Relaxed structures from a DFT study of Re on Ru's site at the prismatic ⟨a⟩ edge dislocation in Ru (P63/mmc)

They can include metastable forms and reference structures, such as a clean host or a free molecule. Learned potentials proposed many of the starting structures, and made any amorphous part.

The defect in the dipole's cell (ReRu647), relaxed in PBEsol with the first 430 atoms held:
648
Lattice="36.5623 0 0 1.2785 27.9945 0 0 0 8.4954" pbc="T T T"
Ru 24.765 1.202 0.001
Ru 27.54 1.221 0.001
Ru 21.99 1.262 0.001
Ru 30.333 1.317 0.001
Ru 19.19 1.385 0.001
Ru 33.139 1.44 0.001
Ru 16.396 1.511 0.001
Ru 13.59 1.647 0.001
Ru 35.95 1.571 0.001
Ru 10.767 1.772 0.001
Ru 26.142 3.534 0.001
Ru 20.654 3.629 0.001
Ru 23.401 3.554 0.001
Ru 28.887 3.576 0.001
Ru 17.89 3.741 0.001
Ru 31.65 3.666 0.001
Ru 34.426 3.784 0.001
Ru 0.657 3.914 0.001
Ru 15.121 3.865 0.001
Ru 12.313 3.998 0.001
Ru 3.474 4.056 0.001
Ru 9.509 4.143 0.001
Ru 6.395 4.243 0.001
Ru 22.066 5.915 0.001
Ru 24.777 5.869 0.001
Ru 27.488 5.876 0.001
Ru 30.207 5.932 0.001
Ru 19.352 6 0.001
Ru 32.933 6.026 0.001
Ru 16.627 6.112 0.001
Ru 35.669 6.143 0.001
Ru 13.882 6.231 0.001
Ru 1.887 6.271 0.001
Ru 4.671 6.44 0
Ru 8.126 6.424 0.002
Ru 11.076 6.373 0.001
Ru 23.445 8.224 0.001
Ru 26.122 8.202 0.002
Ru 28.802 8.229 0.001
Ru 20.774 8.295 0.001
Ru 31.477 8.304 0.001
Ru 18.115 8.397 0.001
Ru 34.137 8.417 0.001
Ru 15.479 8.521 0.001
Ru 36.764 8.554 0.001
Ru 2.775 8.739 0.001
Ru 12.884 8.674 0.001
Ru 5.314 8.927 0
Ru 10.343 8.872 0.001
Ru 7.816 8.973 0
Ru 24.787 10.545 0.002
Ru 27.44 10.544 0.001
Ru 22.142 10.601 0.001
Ru 30.089 10.6 0.002
Ru 19.509 10.702 0.001
Ru 32.725 10.705 0.001
Ru 16.89 10.828 0.001
Ru 35.343 10.842 0.001
Ru 1.378 11.002 0.001
Ru 14.286 10.968 0.001
Ru 11.699 11.111 0
Ru 23.478 12.915 0.002
Ru 26.106 12.871 0.002
Ru 28.738 12.902 0.002
Ru 20.863 13.015 0.002
Ru 31.356 13.002 0.001
Ru 18.256 13.143 0.001
Ru 33.964 13.14 0.001
Ru 15.657 13.281 0.001
Ru 24.801 15.219 0.002
Ru 27.408 15.195 0.002
Ru 22.201 15.318 0.001
Ru 30.01 15.296 0.002
Ru 32.605 15.429 0.001
Ru 19.609 15.453 0.001
Ru 17.01 15.596 0.001
Ru 26.113 17.502 0.002
Ru 23.556 17.621 0.002
Ru 28.656 17.57 0.002
Ru 31.23 17.734 0.002
Ru 20.979 17.776 0.001
Ru 18.384 17.911 0.001
Ru 24.909 19.923 0.001
Ru 22.401 20.035 0.002
Ru 27.337 19.977 0.003
Ru 29.827 19.96 0.001
Ru 19.825 20.2 0.001
Ru 32.367 20.16 0.001
Ru 17.189 20.329 0.001
Ru 24.338 22.386 0.001
Ru 27.632 22.355 0.001
Ru 30.596 22.431 0.001
Ru 21.509 22.469 0.001
Ru 18.721 22.591 0.001
Ru 26.011 24.479 0.002
Ru 28.972 24.601 0.001
Ru 23.066 24.681 0.001
Ru 20.261 24.809 0.001
Ru 31.834 24.757 0.001
Ru 17.467 24.945 0.001
Ru 24.633 26.893 0.001
Ru 27.444 26.863 0.001
Ru 21.782 27.03 0.001
Ru 30.282 26.962 0.001
Ru 33.114 27.098 0.001
Ru 18.981 27.157 0.001
Ru 16.175 27.292 0.001
Ru 26.152 0.435 2.125
Ru 23.372 0.461 2.125
Ru 28.958 0.516 2.125
Ru 20.559 0.578 2.125
Ru 31.766 0.639 2.125
Ru 17.763 0.703 2.125
Ru 14.957 0.839 2.125
Ru 34.579 0.771 2.125
Ru 12.157 0.965 2.125
Ru 22.014 2.82 2.125
Ru 24.768 2.768 2.125
Ru 27.522 2.782 2.125
Ru 19.245 2.928 2.125
Ru 30.288 2.863 2.125
Ru 16.472 3.05 2.125
Ru 33.07 2.978 2.125
Ru 35.86 3.106 2.125
Ru 2.108 3.243 2.125
Ru 13.678 3.187 2.125
Ru 10.872 3.315 2.124
Ru 4.968 3.399 2.125
Ru 7.934 3.515 2.124
Ru 23.413 5.112 2.125
Ru 26.134 5.093 2.125
Ru 28.861 5.13 2.125
Ru 20.689 5.183 2.125
Ru 31.595 5.213 2.125
Ru 17.957 5.288 2.125
Ru 34.339 5.323 2.125
Ru 0.541 5.446 2.125
Ru 15.217 5.404 2.125
Ru 12.43 5.527 2.125
Ru 3.346 5.568 2.125
Ru 6.318 5.638 2.125
Ru 9.603 5.611 2.124
Ru 24.779 7.427 2.125
Ru 27.469 7.432 2.125
Ru 22.092 7.472 2.125
Ru 30.161 7.484 2.125
Ru 19.414 7.556 2.125
Ru 32.845 7.577 2.125
Ru 16.748 7.666 2.125
Ru 35.508 7.695 2.125
Ru 1.57 7.84 2.125
Ru 14.112 7.795 2.125
Ru 4.108 8.04 2.125
Ru 6.596 8.019 2.122
Ru 11.534 7.96 2.124
Ru 9.025 8.075 2.125
Ru 23.453 9.779 2.125
Ru 26.115 9.755 2.125
Ru 28.778 9.782 2.125
Ru 20.803 9.855 2.125
Ru 31.433 9.858 2.125
Ru 18.169 9.961 2.125
Ru 34.069 9.974 2.125
Ru 15.552 10.085 2.125
Ru 36.681 10.11 2.125
Ru 12.957 10.219 2.124
Ru 2.706 10.267 2.124
Ru 10.38 10.374 2.124
Ru 24.786 12.099 2.125
Ru 27.429 12.095 2.126
Ru 22.152 12.162 2.125
Ru 30.068 12.155 2.125
Ru 19.533 12.269 2.125
Ru 32.691 12.267 2.125
Ru 16.926 12.399 2.125
Ru 35.298 12.409 2.125
Ru 14.328 12.541 2.125
Ru 26.103 14.41 2.126
Ru 28.726 14.444 2.126
Ru 23.483 14.462 2.125
Ru 20.877 14.573 2.125
Ru 31.336 14.554 2.125
Ru 18.28 14.714 2.125
Ru 33.936 14.703 2.125
Ru 15.679 14.852 2.125
Ru 27.396 16.73 2.126
Ru 24.816 16.764 2.125
Ru 29.973 16.85 2.126
Ru 22.238 16.884 2.125
Ru 19.65 17.027 2.125
Ru 32.559 16.998 2.125
Ru 17.046 17.167 2.125
Ru 26.119 19.024 2.126
Ru 23.592 19.123 2.125
Ru 28.622 19.073 2.126
Ru 21.052 19.321 2.125
Ru 31.161 19.262 2.125
Ru 18.457 19.474 2.125
Ru 22.864 21.622 2.125
Ru 25.816 21.575 2.124
Ru 29.276 21.558 2.126
Ru 32.054 21.729 2.125
Ru 20.056 21.765 2.125
Ru 17.312 21.883 2.125
Ru 27.551 23.753 2.124
Ru 24.431 23.853 2.125
Ru 30.466 23.945 2.125
Ru 21.627 23.997 2.125
Ru 18.818 24.131 2.125
Ru 26.044 26.086 2.125
Ru 23.173 26.223 2.125
Ru 28.871 26.155 2.125
Ru 20.35 26.348 2.125
Ru 31.738 26.294 2.125
Ru 17.544 26.485 2.125
Ru 24.765 1.202 4.249
Ru 27.54 1.221 4.249
Ru 21.99 1.262 4.249
Ru 30.333 1.317 4.249
Ru 19.19 1.385 4.249
Ru 33.139 1.44 4.249
Ru 16.396 1.511 4.249
Ru 13.59 1.647 4.249
Ru 35.95 1.571 4.249
Ru 10.767 1.772 4.249
Ru 26.142 3.534 4.249
Ru 20.654 3.629 4.249
Ru 23.401 3.554 4.249
Ru 28.887 3.576 4.249
Ru 17.89 3.741 4.249
Ru 31.65 3.666 4.249
Ru 34.426 3.784 4.249
Ru 0.657 3.914 4.249
Ru 15.121 3.864 4.249
Ru 12.313 3.998 4.249
Ru 3.474 4.056 4.248
Ru 9.509 4.143 4.249
Ru 6.395 4.243 4.249
Ru 22.066 5.915 4.249
Ru 24.777 5.869 4.249
Ru 27.488 5.876 4.249
Ru 30.207 5.932 4.249
Ru 19.352 6 4.249
Ru 32.933 6.026 4.249
Ru 16.627 6.112 4.249
Ru 35.669 6.143 4.249
Ru 13.882 6.231 4.248
Ru 1.887 6.271 4.248
Ru 4.671 6.439 4.248
Ru 8.126 6.424 4.25
Ru 11.076 6.373 4.249
Ru 23.445 8.224 4.249
Ru 26.122 8.202 4.249
Ru 28.802 8.229 4.249
Ru 20.774 8.295 4.249
Ru 31.477 8.304 4.249
Ru 18.115 8.397 4.249
Ru 34.137 8.417 4.249
Ru 15.479 8.521 4.249
Ru 36.764 8.554 4.249
Ru 2.775 8.739 4.248
Ru 12.884 8.674 4.248
Ru 5.314 8.927 4.248
Ru 10.343 8.872 4.249
Ru 7.816 8.973 4.247
Ru 24.787 10.545 4.249
Ru 27.44 10.544 4.249
Ru 22.142 10.601 4.249
Ru 30.089 10.6 4.249
Ru 19.509 10.702 4.249
Ru 32.725 10.705 4.249
Ru 16.89 10.828 4.249
Ru 35.343 10.842 4.249
Ru 1.378 11.002 4.248
Ru 14.286 10.968 4.249
Ru 11.699 11.111 4.248
Ru 23.478 12.915 4.249
Ru 26.106 12.871 4.249
Ru 28.738 12.902 4.249
Ru 20.863 13.015 4.249
Ru 31.356 13.002 4.249
Ru 18.256 13.143 4.249
Ru 33.964 13.14 4.249
Ru 15.657 13.281 4.249
Ru 24.801 15.219 4.25
Ru 27.408 15.195 4.249
Ru 22.201 15.318 4.249
Ru 30.01 15.296 4.249
Ru 32.605 15.429 4.249
Ru 19.609 15.453 4.249
Ru 17.01 15.596 4.249
Ru 26.113 17.502 4.25
Ru 23.556 17.621 4.249
Ru 28.656 17.57 4.25
Ru 31.23 17.734 4.249
Ru 20.979 17.776 4.249
Ru 18.384 17.911 4.249
Ru 24.909 19.923 4.249
Ru 22.401 20.035 4.249
Ru 29.827 19.96 4.249
Ru 19.825 20.2 4.249
Ru 32.367 20.16 4.249
Ru 17.189 20.329 4.249
Ru 24.338 22.386 4.249
Ru 27.632 22.355 4.248
Ru 30.596 22.431 4.249
Ru 21.509 22.469 4.249
Ru 18.721 22.591 4.249
Ru 26.011 24.479 4.25
Ru 28.972 24.601 4.249
Ru 23.066 24.681 4.249
Ru 20.261 24.809 4.249
Ru 31.834 24.757 4.249
Ru 17.467 24.945 4.249
Ru 24.633 26.893 4.249
Ru 27.444 26.863 4.249
Ru 21.782 27.03 4.249
Ru 30.282 26.962 4.249
Ru 33.114 27.098 4.249
Ru 18.981 27.157 4.249
Ru 16.175 27.292 4.249
Ru 27.337 19.977 4.251
Ru 26.152 0.435 6.373
Ru 23.372 0.461 6.373
Ru 28.958 0.516 6.373
Ru 20.559 0.578 6.373
Ru 31.766 0.639 6.373
Ru 17.763 0.703 6.373
Ru 14.957 0.839 6.372
Ru 34.579 0.771 6.373
Ru 12.157 0.965 6.373
Ru 22.014 2.82 6.373
Ru 24.768 2.768 6.373
Ru 27.522 2.782 6.373
Ru 19.245 2.928 6.373
Ru 30.288 2.863 6.373
Ru 16.472 3.05 6.373
Ru 33.07 2.978 6.373
Ru 35.86 3.106 6.372
Ru 2.108 3.243 6.372
Ru 13.678 3.187 6.373
Ru 10.872 3.315 6.372
Ru 4.968 3.399 6.372
Ru 7.934 3.515 6.372
Ru 23.413 5.112 6.373
Ru 26.134 5.093 6.373
Ru 28.861 5.13 6.373
Ru 20.689 5.183 6.373
Ru 31.595 5.213 6.373
Ru 17.957 5.288 6.373
Ru 34.339 5.323 6.372
Ru 0.541 5.446 6.372
Ru 15.217 5.404 6.373
Ru 12.43 5.527 6.373
Ru 3.346 5.568 6.373
Ru 6.318 5.638 6.373
Ru 9.602 5.611 6.372
Ru 24.779 7.427 6.373
Ru 27.469 7.432 6.373
Ru 22.092 7.472 6.373
Ru 30.161 7.484 6.373
Ru 19.414 7.556 6.373
Ru 32.845 7.577 6.372
Ru 16.748 7.666 6.373
Ru 35.508 7.695 6.373
Ru 1.57 7.84 6.373
Ru 14.112 7.795 6.372
Ru 4.108 8.04 6.372
Ru 6.596 8.019 6.37
Ru 11.534 7.96 6.372
Ru 9.025 8.075 6.372
Ru 23.453 9.779 6.373
Ru 26.115 9.755 6.373
Ru 28.778 9.782 6.373
Ru 20.803 9.855 6.373
Ru 31.433 9.858 6.373
Ru 18.169 9.961 6.373
Ru 34.069 9.974 6.373
Ru 15.552 10.085 6.372
Ru 36.681 10.11 6.372
Ru 12.957 10.219 6.372
Ru 2.706 10.267 6.372
Ru 10.38 10.374 6.372
Ru 24.786 12.099 6.373
Ru 27.429 12.095 6.373
Ru 22.152 12.162 6.373
Ru 30.068 12.155 6.373
Ru 19.533 12.269 6.373
Ru 32.691 12.267 6.373
Ru 16.926 12.399 6.372
Ru 35.298 12.409 6.372
Ru 14.328 12.541 6.372
Ru 26.103 14.41 6.373
Ru 28.726 14.444 6.373
Ru 23.483 14.462 6.373
Ru 20.877 14.573 6.373
Ru 31.336 14.554 6.373
Ru 18.28 14.714 6.372
Ru 33.936 14.703 6.373
Ru 15.679 14.852 6.372
Ru 27.396 16.73 6.373
Ru 24.816 16.764 6.373
Ru 29.973 16.85 6.373
Ru 22.238 16.884 6.373
Ru 19.65 17.027 6.373
Ru 32.559 16.998 6.373
Ru 17.046 17.167 6.372
Ru 26.119 19.024 6.374
Ru 23.592 19.123 6.373
Ru 28.622 19.073 6.373
Ru 21.052 19.321 6.373
Ru 31.161 19.262 6.373
Ru 18.457 19.474 6.373
Ru 22.864 21.622 6.372
Ru 25.816 21.575 6.371
Ru 29.276 21.558 6.373
Ru 32.054 21.729 6.372
Ru 20.056 21.765 6.373
Ru 17.312 21.883 6.372
Ru 27.551 23.753 6.372
Ru 24.431 23.853 6.372
Ru 30.466 23.945 6.373
Ru 21.627 23.997 6.372
Ru 18.818 24.131 6.372
Ru 26.044 26.086 6.373
Ru 23.173 26.223 6.373
Ru 28.871 26.155 6.373
Ru 20.35 26.348 6.372
Ru 31.738 26.294 6.373
Ru 17.544 26.485 6.372
Ru 2.203 1.706 0.001
Ru 5.069 1.844 0.001
Ru 7.898 1.909 0.001
Ru 3.964 11.149 0
Ru 9.12 11.231 0.001
Ru 6.54 11.267 0
Ru 36.562 13.296 0.001
Ru 2.6 13.445 0.001
Ru 13.059 13.421 0.001
Ru 10.453 13.534 0.001
Ru 5.21 13.553 0.001
Ru 7.834 13.586 0.001
Ru 35.2 15.59 0.001
Ru 1.245 15.731 0.001
Ru 14.404 15.725 0.001
Ru 3.867 15.84 0.002
Ru 11.785 15.833 0.001
Ru 6.507 15.9 0.002
Ru 9.152 15.894 0.001
Ru 33.817 17.889 0.001
Ru 15.768 18.034 0.001
Ru 36.43 18.024 0.002
Ru 2.504 18.139 0.002
Ru 13.133 18.14 0.001
Ru 5.161 18.21 0.002
Ru 7.819 18.235 0.003
Ru 10.483 18.216 0.002
Ru 34.991 20.304 0.002
Ru 1.089 20.421 0.002
Ru 14.524 20.439 0.001
Ru 3.773 20.518 0.002
Ru 11.847 20.522 0.002
Ru 6.467 20.564 0.003
Ru 9.16 20.574 0.002
Ru 33.398 22.553 0.002
Ru 15.982 22.707 0.001
Ru 36.161 22.677 0.002
Ru 2.341 22.786 0.002
Ru 13.25 22.812 0.002
Ru 5.069 22.866 0.003
Ru 7.81 22.902 0.002
Ru 10.527 22.883 0.002
Ru 34.641 24.894 0.002
Ru 37.431 25.021 0.002
Ru 3.649 25.137 0.002
Ru 14.694 25.067 0.001
Ru 6.416 25.214 0.002
Ru 9.172 25.23 0.002
Ru 11.925 25.175 0.002
Ru 35.923 27.229 0.001
Ru 2.173 27.36 0.002
Ru 13.38 27.418 0.001
Ru 4.982 27.482 0.002
Ru 10.568 27.533 0.001
Ru 7.786 27.561 0.002
Ru 0.827 0.902 2.125
Ru 3.659 1.037 2.125
Ru 6.496 1.135 2.125
Ru 9.308 1.102 2.125
Ru 5.28 10.429 2.124
Ru 7.823 10.494 2.124
Ru 1.331 12.57 2.125
Ru 3.926 12.703 2.124
Ru 11.735 12.678 2.125
Ru 6.529 12.802 2.125
Ru 9.136 12.776 2.124
Ru 36.533 14.858 2.125
Ru 2.578 14.994 2.125
Ru 13.074 14.979 2.124
Ru 5.197 15.094 2.125
Ru 7.831 15.124 2.126
Ru 10.459 15.078 2.124
Ru 35.155 17.156 2.125
Ru 1.211 17.294 2.126
Ru 14.428 17.292 2.125
Ru 3.846 17.396 2.126
Ru 9.149 17.448 2.125
Ru 11.794 17.394 2.126
Ru 6.496 17.451 2.125
Ru 33.734 19.445 2.126
Ru 15.822 19.598 2.125
Ru 36.36 19.581 2.125
Ru 2.458 19.694 2.126
Ru 13.165 19.698 2.125
Ru 5.131 19.766 2.127
Ru 7.817 19.792 2.126
Ru 10.493 19.771 2.126
Ru 34.831 21.856 2.125
Ru 1.003 21.972 2.126
Ru 14.586 21.995 2.125
Ru 3.729 22.065 2.126
Ru 6.449 22.124 2.127
Ru 9.161 22.126 2.126
Ru 11.874 22.08 2.126
Ru 33.283 24.086 2.125
Ru 36.074 24.215 2.126
Ru 2.287 24.333 2.126
Ru 16.049 24.254 2.125
Ru 5.049 24.423 2.126
Ru 10.538 24.443 2.126
Ru 13.286 24.366 2.126
Ru 7.798 24.464 2.127
Ru 34.552 26.429 2.125
Ru 14.749 26.61 2.125
Ru 37.362 26.559 2.125
Ru 3.605 26.684 2.125
Ru 11.95 26.733 2.125
Ru 6.399 26.776 2.126
Ru 9.174 26.796 2.125
Ru 2.204 1.706 4.249
Ru 5.069 1.844 4.249
Ru 7.897 1.91 4.249
Ru 3.963 11.149 4.248
Ru 9.12 11.231 4.248
Ru 6.541 11.267 4.248
Ru 36.562 13.296 4.249
Ru 2.601 13.447 4.249
Ru 13.059 13.422 4.248
Ru 10.453 13.535 4.249
Ru 5.21 13.551 4.248
Ru 7.834 13.585 4.248
Ru 35.199 15.589 4.249
Ru 1.244 15.73 4.249
Ru 14.404 15.725 4.249
Ru 3.865 15.837 4.25
Ru 11.785 15.832 4.249
Ru 6.507 15.901 4.249
Ru 9.154 15.892 4.249
Ru 33.817 17.889 4.249
Ru 15.768 18.033 4.249
Ru 36.428 18.024 4.249
Ru 2.503 18.139 4.25
Ru 13.135 18.14 4.249
Ru 5.161 18.209 4.25
Ru 7.818 18.235 4.25
Ru 10.484 18.215 4.25
Ru 34.992 20.304 4.249
Ru 1.086 20.42 4.25
Ru 14.522 20.439 4.249
Ru 11.85 20.521 4.25
Re 6.467 20.566 4.25
Ru 9.161 20.575 4.25
Ru 33.398 22.553 4.249
Ru 15.982 22.707 4.249
Ru 36.159 22.677 4.25
Ru 13.252 22.813 4.249
Ru 34.641 24.894 4.249
Ru 37.429 25.022 4.25
Ru 3.647 25.14 4.25
Ru 14.694 25.067 4.249
Ru 6.416 25.215 4.25
Ru 9.173 25.233 4.25
Ru 11.926 25.176 4.249
Ru 35.923 27.229 4.249
Ru 2.174 27.359 4.249
Ru 13.38 27.418 4.249
Ru 4.981 27.484 4.25
Ru 10.567 27.532 4.249
Ru 7.786 27.563 4.249
Ru 3.772 20.519 4.251
Ru 2.342 22.785 4.25
Ru 5.068 22.867 4.25
Ru 7.811 22.903 4.251
Ru 10.525 22.883 4.25
Ru 0.827 0.902 6.373
Ru 3.659 1.037 6.373
Ru 6.496 1.135 6.373
Ru 9.308 1.102 6.373
Ru 5.28 10.429 6.372
Ru 7.823 10.494 6.372
Ru 1.331 12.57 6.372
Ru 3.926 12.703 6.373
Ru 11.735 12.678 6.372
Ru 6.529 12.802 6.372
Ru 9.136 12.776 6.373
Ru 36.533 14.858 6.373
Ru 2.578 14.994 6.373
Ru 13.074 14.979 6.373
Ru 5.197 15.094 6.372
Ru 7.831 15.124 6.372
Ru 10.459 15.078 6.373
Ru 35.155 17.156 6.373
Ru 1.211 17.294 6.373
Ru 14.428 17.292 6.373
Ru 3.846 17.396 6.374
Ru 9.149 17.448 6.373
Ru 11.794 17.394 6.373
Ru 6.496 17.451 6.374
Ru 33.734 19.445 6.373
Ru 15.822 19.598 6.373
Ru 36.36 19.581 6.374
Ru 2.458 19.693 6.374
Ru 13.165 19.698 6.374
Ru 5.132 19.765 6.374
Ru 7.817 19.791 6.374
Ru 10.493 19.771 6.374
Ru 34.831 21.856 6.374
Ru 1.003 21.972 6.373
Ru 14.586 21.995 6.374
Ru 3.729 22.065 6.375
Ru 6.449 22.123 6.374
Ru 9.161 22.126 6.375
Ru 11.874 22.08 6.373
Ru 33.283 24.086 6.373
Ru 36.074 24.215 6.373
Ru 2.287 24.333 6.373
Ru 16.049 24.254 6.373
Ru 5.049 24.422 6.374
Ru 10.538 24.443 6.373
Ru 13.286 24.366 6.373
Ru 7.798 24.463 6.374
Ru 34.552 26.429 6.373
Ru 14.749 26.61 6.373
Ru 37.362 26.559 6.374
Ru 3.605 26.684 6.374
Ru 11.95 26.733 6.374
Ru 6.399 26.775 6.373
Ru 9.174 26.796 6.374

The defect in the perfect supercell (ReRu255), relaxed in PBEsol with the first 38 atoms held:
256
Lattice="21.528 0 0 10.764 18.6438 0 0 0 8.4954" pbc="T T T"
Ru 10.762 1.553 0
Ru 10.762 6.214 0
Ru 9.417 8.544 0
Ru 12.108 8.544 0
Ru 16.144 10.874 0
Ru 26.908 10.874 0
Ru 20.181 13.205 0
Ru 22.872 13.205 0
Ru 21.526 15.535 0
Ru 10.766 3.108 2.124
Ru 10.766 7.769 2.124
Ru 6.729 10.1 2.124
Ru 14.802 10.1 2.124
Ru 18.839 12.43 2.124
Ru 21.53 12.43 2.124
Ru 24.221 12.43 2.124
Ru 20.184 14.761 2.124
Ru 22.875 14.761 2.124
Ru 21.53 17.091 2.124
Ru 10.762 1.553 4.248
Ru 10.762 6.214 4.248
Ru 9.417 8.544 4.248
Ru 12.108 8.544 4.248
Ru 16.144 10.874 4.248
Ru 26.908 10.874 4.248
Ru 20.181 13.205 4.248
Ru 22.872 13.205 4.248
Ru 21.526 15.535 4.248
Ru 10.766 3.108 6.372
Ru 10.766 7.769 6.372
Ru 6.729 10.1 6.372
Ru 14.802 10.1 6.372
Ru 18.839 12.43 6.372
Ru 21.53 12.43 6.372
Ru 24.221 12.43 6.372
Ru 20.184 14.761 6.372
Ru 22.875 14.761 6.372
Ru 21.53 17.091 6.372
Ru 2.693 1.56 -0.001
Ru 5.386 1.552 0
Ru 8.07 1.553 0
Ru 13.453 1.552 0
Ru 16.137 1.551 0.001
Ru 18.83 1.558 0
Re 21.525 1.552 0.001
Ru 4.035 3.884 -0.001
Ru 6.727 3.884 0
Ru 9.417 3.883 0
Ru 12.107 3.883 0
Ru 14.796 3.884 0.001
Ru 17.488 3.883 0.001
Ru 20.173 3.882 0.001
Ru 22.879 3.884 0
Ru 5.382 6.215 0
Ru 8.072 6.214 0
Ru 13.452 6.214 0
Ru 16.142 6.214 0.001
Ru 18.832 6.219 0.001
Ru 21.525 6.213 0
Ru 24.219 6.219 0
Ru 6.726 8.544 0
Ru 14.798 8.544 0
Ru 17.49 8.543 0
Ru 20.18 8.545 0
Ru 22.871 8.545 0
Ru 25.562 8.543 0
Ru 8.07 10.874 0
Ru 10.762 10.874 0
Ru 13.453 10.874 0
Ru 18.835 10.874 0
Ru 21.526 10.875 0
Ru 24.217 10.874 0
Ru 9.416 13.203 0
Ru 12.107 13.203 0
Ru 14.798 13.205 0
Ru 17.49 13.205 0
Ru 25.562 13.205 0
Ru 28.254 13.206 0
Ru 10.761 15.534 0
Ru 13.456 15.531 0
Ru 16.145 15.535 0
Ru 18.835 15.535 0
Ru 24.216 15.535 0
Ru 26.906 15.534 0.001
Ru 29.595 15.53 0.001
Ru 12.103 17.86 0
Ru 14.798 17.866 0
Ru 17.491 17.865 0
Ru 20.18 17.866 0
Ru 22.871 17.866 0
Ru 25.561 17.865 0.001
Ru 28.252 17.865 0
Ru 30.946 17.859 0
Ru 1.35 0.777 2.124
Ru 4.04 0.779 2.123
Ru 6.732 0.777 2.124
Ru 9.42 0.778 2.124
Ru 12.111 0.778 2.124
Ru 14.8 0.777 2.125
Ru 17.491 0.778 2.125
Ru 20.181 0.776 2.124
Ru 2.694 3.11 2.124
Ru 5.386 3.109 2.123
Ru 8.075 3.109 2.124
Ru 13.456 3.108 2.125
Ru 16.146 3.108 2.124
Ru 18.837 3.109 2.126
Ru 21.53 3.112 2.124
Ru 4.04 5.441 2.124
Ru 6.73 5.439 2.124
Ru 9.421 5.439 2.124
Ru 12.111 5.439 2.124
Ru 14.802 5.439 2.124
Ru 17.493 5.44 2.123
Ru 20.183 5.44 2.125
Ru 22.877 5.441 2.123
Ru 5.385 7.77 2.124
Ru 8.075 7.77 2.124
Ru 13.457 7.769 2.124
Ru 16.148 7.77 2.125
Ru 18.839 7.771 2.125
Ru 21.53 7.769 2.124
Ru 24.221 7.772 2.124
Ru 9.42 10.1 2.124
Ru 12.111 10.1 2.124
Ru 17.493 10.1 2.124
Ru 20.185 10.1 2.124
Ru 22.875 10.1 2.124
Ru 25.566 10.099 2.124
Ru 8.075 12.43 2.125
Ru 10.766 12.43 2.124
Ru 13.457 12.43 2.124
Ru 16.148 12.43 2.124
Ru 26.912 12.43 2.124
Ru 9.419 14.759 2.124
Ru 12.112 14.76 2.123
Ru 14.804 14.76 2.124
Ru 17.494 14.761 2.124
Ru 25.565 14.76 2.124
Ru 28.255 14.759 2.125
Ru 10.765 17.09 2.125
Ru 13.457 17.09 2.124
Ru 16.147 17.092 2.123
Ru 18.839 17.091 2.124
Ru 24.22 17.091 2.124
Ru 26.912 17.091 2.124
Ru 29.602 17.09 2.124
Ru 2.692 1.559 4.248
Ru 5.382 1.553 4.247
Ru 8.071 1.552 4.248
Ru 13.452 1.552 4.248
Ru 16.141 1.552 4.249
Ru 18.831 1.558 4.248
Ru 21.526 1.553 4.248
Ru 4.036 3.884 4.247
Ru 6.726 3.884 4.248
Ru 9.417 3.883 4.248
Ru 12.107 3.883 4.248
Ru 14.798 3.883 4.248
Ru 17.487 3.884 4.249
Ru 20.174 3.882 4.248
Ru 22.878 3.883 4.248
Ru 5.381 6.214 4.248
Ru 8.072 6.214 4.248
Ru 13.452 6.214 4.248
Ru 16.143 6.213 4.248
Ru 18.834 6.215 4.248
Ru 21.526 6.213 4.248
Ru 24.218 6.216 4.247
Ru 6.726 8.544 4.248
Ru 14.798 8.544 4.248
Ru 17.489 8.544 4.248
Ru 20.181 8.544 4.248
Ru 22.871 8.544 4.248
Ru 25.563 8.544 4.248
Ru 8.071 10.874 4.248
Ru 10.762 10.874 4.248
Ru 13.453 10.874 4.248
Ru 18.835 10.874 4.248
Ru 21.526 10.875 4.248
Ru 24.217 10.874 4.248
Ru 9.416 13.204 4.248
Ru 12.107 13.204 4.248
Ru 14.799 13.205 4.248
Ru 17.49 13.205 4.248
Ru 25.562 13.204 4.248
Ru 28.253 13.204 4.248
Ru 10.762 15.533 4.248
Ru 13.454 15.534 4.248
Ru 16.144 15.536 4.248
Ru 18.835 15.535 4.248
Ru 24.216 15.535 4.248
Ru 26.907 15.536 4.248
Ru 29.597 15.533 4.248
Ru 12.104 17.86 4.247
Ru 14.798 17.866 4.247
Ru 17.489 17.865 4.248
Ru 20.181 17.866 4.248
Ru 22.871 17.866 4.248
Ru 25.562 17.865 4.248
Ru 28.253 17.866 4.248
Ru 30.947 17.86 4.249
Ru 1.35 0.776 6.371
Ru 4.04 0.779 6.371
Ru 6.732 0.777 6.371
Ru 9.42 0.778 6.372
Ru 12.112 0.778 6.372
Ru 14.8 0.777 6.372
Ru 17.491 0.778 6.373
Ru 20.182 0.777 6.372
Ru 2.694 3.109 6.371
Ru 5.385 3.109 6.372
Ru 8.076 3.109 6.371
Ru 13.456 3.108 6.372
Ru 16.146 3.108 6.372
Ru 18.837 3.109 6.372
Ru 21.529 3.113 6.371
Ru 4.039 5.441 6.372
Ru 6.73 5.439 6.372
Ru 9.421 5.439 6.372
Ru 12.111 5.439 6.372
Ru 14.802 5.439 6.372
Ru 17.492 5.44 6.373
Ru 20.183 5.44 6.373
Ru 22.877 5.441 6.371
Ru 5.385 7.77 6.371
Ru 8.075 7.77 6.372
Ru 13.457 7.769 6.372
Ru 16.148 7.77 6.372
Ru 18.838 7.772 6.371
Ru 21.53 7.769 6.372
Ru 24.222 7.772 6.371
Ru 9.421 10.1 6.372
Ru 12.111 10.1 6.372
Ru 17.493 10.099 6.372
Ru 20.185 10.1 6.372
Ru 22.875 10.1 6.372
Ru 25.566 10.1 6.372
Ru 8.075 12.43 6.371
Ru 10.766 12.43 6.372
Ru 13.457 12.43 6.372
Ru 16.148 12.43 6.372
Ru 26.912 12.43 6.372
Ru 9.419 14.759 6.372
Ru 12.112 14.759 6.372
Ru 14.804 14.759 6.371
Ru 17.494 14.761 6.372
Ru 25.565 14.76 6.372
Ru 28.255 14.759 6.371
Ru 10.765 17.09 6.372
Ru 13.457 17.09 6.372
Ru 16.147 17.092 6.372
Ru 18.839 17.091 6.372
Ru 24.22 17.091 6.372
Ru 26.912 17.091 6.372
Ru 29.601 17.089 6.372
